Relaxed surfaces of WCr2O6 (P42/mnm)

Miller indices refer to the conventional cell with roughly a = 4.6 Å, c = 8.9 Å. A slab's termination, or an adsorbate's site, needn't be the most stable one. Unless it was free, the lattice is the bulk crystal's, which may come from another functional.

A (110) slab with O added as an adsorbate (Cr12O37W6, net moment 2 μB), relaxed in r2SCAN+U with the first 15 atoms held:
55
Lattice="6.4873 0 0 0 8.8923 0 0 0 25.1061" pbc="T T F"
O 6.482 0.002 6.105
O 3.24 2.973 6.813
O 3.235 5.925 6.813
W 6.481 0.002 7.817
W 3.238 4.449 7.835
O 1.258 4.448 7.91
O 5.217 4.449 7.91
O 1.279 1.458 8.012
O 5.194 1.458 8.009
O 1.282 7.44 8.008
O 5.196 7.44 8.011
Cr 3.238 1.598 8.207
Cr 6.481 2.968 8.156
Cr 6.481 5.929 8.156
Cr 3.238 7.3 8.207
O 3.237 0.002 9.315
O 3.238 3.093 9.339
O 3.238 5.801 9.338
O 6.481 3.049 10.028
O 6.477 5.906 10.045
O 6.479 8.885 9.98
Cr 6.479 1.424 11.239
O 1.955 7.461 11.24
O 4.519 7.462 11.242
W 3.233 0.005 11.305
O 1.974 1.421 11.273
O 4.496 1.421 11.277
Cr 3.236 3 11.339
O 1.904 4.455 11.33
O 4.567 4.455 11.334
W 6.479 4.454 11.333
Cr 6.477 7.527 11.289
Cr 3.236 5.902 11.352
O 6.483 3.005 12.545
O 6.478 5.907 12.544
O 6.478 8.802 12.506
O 3.232 8.852 13.183
O 3.234 3.04 13.287
O 3.232 5.882 13.304
Cr 6.477 2.927 14.436
Cr 6.479 5.9 14.437
Cr 3.233 1.457 14.525
O 1.236 1.387 14.596
O 5.229 1.389 14.599
O 5.222 4.418 14.648
O 1.238 7.422 14.606
Cr 3.232 7.414 14.586
O 5.23 7.423 14.598
O 1.245 4.417 14.657
W 3.234 4.415 14.748
W 6.476 8.854 14.985
O 3.23 8.766 15.73
O 3.238 2.969 15.805
O 3.234 5.877 15.799
O 6.473 8.855 16.675

A (110) slab with O2H added as an adsorbate (Cr12HO38W6, net moment 1 μB), relaxed in r2SCAN+U with the first 15 atoms held:
57
Lattice="6.4873 0 0 0 8.8923 0 0 0 25.1061" pbc="T T F"
O 6.482 0.002 6.105
O 3.24 2.973 6.813
O 3.235 5.925 6.813
W 6.481 0.002 7.817
W 3.238 4.449 7.835
O 1.258 4.448 7.91
O 5.217 4.449 7.91
O 1.279 1.458 8.012
O 5.194 1.458 8.009
O 1.282 7.44 8.008
O 5.196 7.44 8.011
Cr 3.238 1.598 8.207
Cr 6.481 2.968 8.156
Cr 6.481 5.929 8.156
Cr 3.238 7.3 8.207
O 3.237 0.004 9.318
O 3.242 3.096 9.339
O 3.241 5.81 9.347
O 6.475 0 9.975
O 6.477 3.031 10.03
O 6.472 5.862 10.027
W 3.225 0.008 11.305
O 1.978 1.435 11.276
O 4.484 1.428 11.299
Cr 6.475 1.392 11.286
Cr 3.234 3.002 11.322
W 6.482 4.449 11.298
O 1.917 4.461 11.313
O 4.56 4.458 11.337
Cr 3.238 5.918 11.326
O 1.981 7.463 11.262
O 4.486 7.469 11.278
Cr 6.475 7.497 11.285
O 0.012 3.015 12.544
O 0.006 5.87 12.555
O 6.484 8.887 12.608
O 3.196 8.87 13.226
O 3.207 3.058 13.309
O 3.218 5.92 13.255
Cr 6.477 2.947 14.413
Cr 6.46 5.907 14.431
Cr 3.23 1.475 14.519
O 5.205 1.461 14.511
Cr 3.197 7.321 14.472
O 5.188 7.388 14.494
O 1.242 1.427 14.621
O 5.194 4.424 14.63
O 1.244 7.411 14.589
O 1.262 4.43 14.669
W 6.444 8.879 14.736
W 3.226 4.338 14.786
O 3.234 5.867 15.746
O 3.279 8.776 15.711
O 3.252 2.947 15.881
O 6.268 8.854 16.458
H 4.612 8.844 17.03
O 3.633 8.693 17.064

A (110) slab with O2H added as an adsorbate (Cr12HO38W6, net moment 1 μB), relaxed in r2SCAN+U with the first 15 atoms held:
57
Lattice="6.4873 0 0 0 8.8923 0 0 0 25.1061" pbc="T T F"
O 6.482 0.002 6.105
O 3.24 2.973 6.813
O 3.235 5.925 6.813
W 6.481 0.002 7.817
W 3.238 4.449 7.835
O 1.258 4.448 7.91
O 5.217 4.449 7.91
O 1.279 1.458 8.012
O 5.194 1.458 8.009
O 1.282 7.44 8.008
O 5.196 7.44 8.011
Cr 3.238 1.598 8.207
Cr 6.481 2.968 8.156
Cr 6.481 5.929 8.156
Cr 3.238 7.3 8.207
O 3.235 0.002 9.322
O 3.234 3.093 9.337
O 3.233 5.802 9.339
O 0.006 3.043 10.029
O 0.001 5.895 10.04
O 0.001 8.889 9.98
O 4.512 7.459 11.25
W 3.243 0.001 11.312
O 1.983 1.418 11.297
O 4.499 1.423 11.275
Cr 6.484 1.418 11.253
Cr 3.244 2.998 11.327
O 1.91 4.453 11.335
O 4.57 4.453 11.306
W 6.483 4.459 11.32
Cr 3.244 5.899 11.336
O 1.972 7.463 11.274
Cr 6.483 7.519 11.294
O 6.469 3.015 12.542
O 6.467 8.828 12.545
O 6.465 5.895 12.557
O 3.274 8.857 13.212
O 3.277 3.054 13.281
O 3.279 5.844 13.302
Cr 0.004 2.948 14.424
Cr 0.005 5.92 14.446
O 1.264 1.43 14.502
Cr 3.264 1.502 14.485
Cr 3.266 7.365 14.546
O 5.25 1.409 14.643
O 1.267 4.43 14.648
O 1.27 7.428 14.566
W 3.253 4.427 14.744
O 5.24 4.433 14.695
O 5.252 7.454 14.687
W 0.056 8.883 14.946
O 3.098 0.005 15.802
O 3.249 2.961 15.807
O 3.238 5.876 15.813
O 0.187 0.04 16.637
O 3.869 0.021 16.982
H 3.753 0.942 17.275

A (110) slab with O2H added as an adsorbate (Cr12HO38W6, net moment 1 μB), relaxed in r2SCAN+U with the first 15 atoms held:
57
Lattice="6.4873 0 0 0 8.8923 0 0 0 25.1061" pbc="T T F"
O 6.482 0.002 6.105
O 3.24 2.973 6.813
O 3.235 5.925 6.813
W 6.481 0.002 7.817
W 3.238 4.449 7.835
O 1.258 4.448 7.91
O 5.217 4.449 7.91
O 1.279 1.458 8.012
O 5.194 1.458 8.009
O 1.282 7.44 8.008
O 5.196 7.44 8.011
Cr 3.238 1.598 8.207
Cr 6.481 2.968 8.156
Cr 6.481 5.929 8.156
Cr 3.238 7.3 8.207
O 3.238 0.004 9.323
O 3.239 3.094 9.341
O 3.238 5.809 9.344
O 6.479 0.002 9.976
O 6.48 3.029 10.03
O 6.475 5.863 10.029
W 3.236 0.007 11.302
O 1.982 1.432 11.291
O 4.487 1.432 11.294
Cr 6.479 1.392 11.292
Cr 3.235 2.998 11.325
W 6.48 4.446 11.295
O 1.914 4.452 11.318
O 4.558 4.453 11.328
Cr 3.235 5.909 11.32
O 1.985 7.468 11.28
O 4.487 7.468 11.286
Cr 6.479 7.503 11.289
O 6.486 5.869 12.549
O 6.479 0 12.608
O 6.486 3.021 12.556
O 3.23 -0.001 13.238
O 3.222 3.061 13.322
O 3.216 5.883 13.272
Cr 6.469 2.952 14.427
Cr 6.475 5.915 14.418
Cr 3.231 7.332 14.442
Cr 3.221 1.512 14.515
O 5.2 7.395 14.505
O 1.245 1.446 14.611
O 5.201 1.457 14.581
O 1.259 7.408 14.552
O 1.259 4.437 14.682
O 5.191 4.441 14.66
W 3.226 4.39 14.782
W 6.458 8.876 14.762
O 3.254 8.743 15.739
O 3.222 5.91 15.792
O 3.234 2.98 15.867
O 6.412 8.796 16.473
O 3.018 8.582 17.084
H 2.991 7.606 17.168

A (110) slab with O2H added as an adsorbate (Cr12HO38W6, net moment 1 μB), relaxed in r2SCAN+U with the first 15 atoms held:
57
Lattice="6.4873 0 0 0 8.8923 0 0 0 25.1061" pbc="T T F"
O 6.482 0.002 6.105
O 3.24 2.973 6.813
O 3.235 5.925 6.813
W 6.481 0.002 7.817
W 3.238 4.449 7.835
O 1.258 4.448 7.91
O 5.217 4.449 7.91
O 1.279 1.458 8.012
O 5.194 1.458 8.009
O 1.282 7.44 8.008
O 5.196 7.44 8.011
Cr 3.238 1.598 8.207
Cr 6.481 2.968 8.156
Cr 6.481 5.929 8.156
Cr 3.238 7.3 8.207
O 3.238 0.003 9.346
O 3.243 3.094 9.333
O 3.242 5.808 9.342
O 6.47 0.001 9.977
O 6.471 3.028 10.029
O 6.465 5.872 10.028
W 3.222 0.001 11.341
O 1.974 1.428 11.292
O 4.479 1.423 11.324
Cr 6.472 1.394 11.286
Cr 3.228 2.996 11.302
O 1.911 4.459 11.296
O 4.558 4.454 11.335
W 6.48 4.451 11.291
Cr 3.236 5.915 11.322
O 1.976 7.469 11.283
O 4.486 7.476 11.309
Cr 6.472 7.502 11.286
O 0.016 3.017 12.538
O 0.008 5.874 12.548
O 6.487 0.001 12.614
O 3.175 3.051 13.263
O 3.192 5.914 13.276
O 3.184 8.865 13.303
Cr 6.468 2.959 14.404
Cr 6.45 5.913 14.417
Cr 3.212 1.546 14.494
O 5.184 1.478 14.474
O 5.173 7.399 14.475
O 1.234 1.435 14.643
O 5.187 4.437 14.597
Cr 3.177 7.313 14.556
O 1.229 7.424 14.619
O 1.24 4.438 14.656
W 3.211 4.393 14.714
W 6.416 8.887 14.728
O 3.263 3.006 15.825
O 3.209 5.828 15.785
O 3.397 0.597 16.311
O 3.321 8.097 16.254
O 6.181 0.018 16.442
H 4.269 0.739 16.744

A (110) slab with O2H added as an adsorbate (Cr12HO38W6, net moment 1 μB), relaxed in r2SCAN+U with the first 15 atoms held:
57
Lattice="6.4873 0 0 0 8.8923 0 0 0 25.1061" pbc="T T F"
O 6.482 0.002 6.105
O 3.24 2.973 6.813
O 3.235 5.925 6.813
W 6.481 0.002 7.817
W 3.238 4.449 7.835
O 1.258 4.448 7.91
O 5.217 4.449 7.91
O 1.279 1.458 8.012
O 5.194 1.458 8.009
O 1.282 7.44 8.008
O 5.196 7.44 8.011
Cr 3.238 1.598 8.207
Cr 6.481 2.968 8.156
Cr 6.481 5.929 8.156
Cr 3.238 7.3 8.207
O 3.238 0.003 9.345
O 3.244 3.094 9.333
O 3.243 5.808 9.341
O 6.471 0.001 9.977
O 6.472 3.027 10.028
O 6.465 5.871 10.027
W 3.222 0.001 11.34
O 1.975 1.427 11.289
O 4.48 1.422 11.324
Cr 6.472 1.394 11.284
Cr 3.228 2.996 11.303
O 1.913 4.459 11.294
O 4.56 4.452 11.336
W 6.482 4.45 11.291
Cr 3.24 5.914 11.321
O 1.977 7.467 11.282
O 4.488 7.475 11.306
Cr 6.473 7.5 11.285
O 0.021 3.016 12.537
O 0.009 5.874 12.548
O 0.001 0 12.614
O 3.168 3.046 13.263
O 3.188 5.913 13.275
O 3.183 8.863 13.301
Cr 6.471 2.957 14.403
Cr 6.442 5.91 14.417
Cr 3.222 1.539 14.499
O 5.189 1.482 14.455
O 5.167 7.399 14.469
O 5.184 4.431 14.593
Cr 3.171 7.309 14.551
O 1.222 7.423 14.622
O 1.24 1.425 14.652
O 1.236 4.437 14.655
W 3.207 4.386 14.714
W 6.419 8.885 14.716
O 3.258 3.002 15.826
O 3.2 5.824 15.78
O 3.31 8.09 16.249
O 3.477 0.582 16.301
O 6.144 0.032 16.431
H 4.394 0.66 16.672

A (110) slab with O2H added as an adsorbate (Cr12HO38W6, net moment 1 μB), relaxed in r2SCAN+U with the first 15 atoms held:
57
Lattice="6.4873 0 0 0 8.8923 0 0 0 25.1061" pbc="T T F"
O 6.482 0.002 6.105
O 3.24 2.973 6.813
O 3.235 5.925 6.813
W 6.481 0.002 7.817
W 3.238 4.449 7.835
O 1.258 4.448 7.91
O 5.217 4.449 7.91
O 1.279 1.458 8.012
O 5.194 1.458 8.009
O 1.282 7.44 8.008
O 5.196 7.44 8.011
Cr 3.238 1.598 8.207
Cr 6.481 2.968 8.156
Cr 6.481 5.929 8.156
Cr 3.238 7.3 8.207
O 3.238 0.003 9.346
O 3.245 3.093 9.334
O 3.244 5.807 9.341
O 6.468 0.001 9.978
O 6.469 3.026 10.029
O 6.462 5.872 10.027
W 3.22 0.001 11.341
O 1.972 1.427 11.286
O 4.478 1.422 11.326
Cr 6.47 1.397 11.283
Cr 3.225 2.995 11.304
O 1.911 4.46 11.289
O 4.56 4.451 11.34
W 6.481 4.451 11.292
Cr 3.239 5.914 11.321
O 1.975 7.467 11.28
O 4.487 7.476 11.31
Cr 6.472 7.498 11.283
O 0.028 3.017 12.537
O 0.012 5.875 12.548
O 0.002 0 12.616
O 3.154 3.044 13.263
O 3.178 5.908 13.276
O 3.175 8.863 13.3
O 5.187 1.488 14.417
Cr 6.468 2.959 14.403
Cr 6.432 5.91 14.418
Cr 3.225 1.54 14.504
O 5.162 7.399 14.462
O 5.179 4.43 14.586
Cr 3.162 7.312 14.552
O 1.209 7.427 14.641
O 1.238 1.421 14.665
O 1.229 4.439 14.663
W 3.199 4.39 14.711
W 6.412 8.888 14.698
O 3.26 3.002 15.821
O 3.197 5.823 15.781
O 3.306 8.098 16.249
O 3.545 0.574 16.292
O 6.065 0.066 16.41
H 4.515 0.582 16.599

A (110) slab with O2H added as an adsorbate (Cr12HO38W6, net moment 1 μB), relaxed in r2SCAN+U with the first 15 atoms held:
57
Lattice="6.4873 0 0 0 8.8923 0 0 0 25.1061" pbc="T T F"
O 6.482 0.002 6.105
O 3.24 2.973 6.813
O 3.235 5.925 6.813
W 6.481 0.002 7.817
W 3.238 4.449 7.835
O 1.258 4.448 7.91
O 5.217 4.449 7.91
O 1.279 1.458 8.012
O 5.194 1.458 8.009
O 1.282 7.44 8.008
O 5.196 7.44 8.011
Cr 3.238 1.598 8.207
Cr 6.481 2.968 8.156
Cr 6.481 5.929 8.156
Cr 3.238 7.3 8.207
O 3.238 0.002 9.344
O 3.24 3.093 9.332
O 3.239 5.805 9.333
O 6.477 0.002 9.988
O 6.48 3.021 10.033
O 6.476 5.878 10.034
W 3.235 0.002 11.35
O 1.975 1.425 11.298
O 4.495 1.424 11.302
Cr 6.479 1.418 11.265
Cr 3.237 2.995 11.311
O 1.905 4.448 11.3
W 6.481 4.449 11.309
O 4.57 4.45 11.313
Cr 3.234 5.903 11.316
O 1.974 7.474 11.298
O 4.496 7.472 11.302
Cr 6.476 7.482 11.267
O 6.479 0.009 12.639
O 0.003 3.015 12.554
O 0.006 5.881 12.556
O 3.232 3.053 13.255
O 3.221 5.847 13.262
O 3.231 8.89 13.279
Cr 6.483 2.976 14.436
Cr 6.478 5.91 14.439
Cr 3.245 1.558 14.53
O 5.225 7.437 14.518
O 1.26 1.434 14.587
O 5.225 1.445 14.564
O 5.233 4.445 14.641
Cr 3.248 7.345 14.558
O 1.254 7.462 14.614
W 0.002 8.887 14.585
O 1.245 4.444 14.668
W 3.233 4.448 14.684
O 3.254 3.038 15.788
O 3.25 5.851 15.797
O 3.297 0.64 16.322
O 3.286 8.232 16.29
O 6.384 8.872 16.485
H 5.621 0.254 17.001
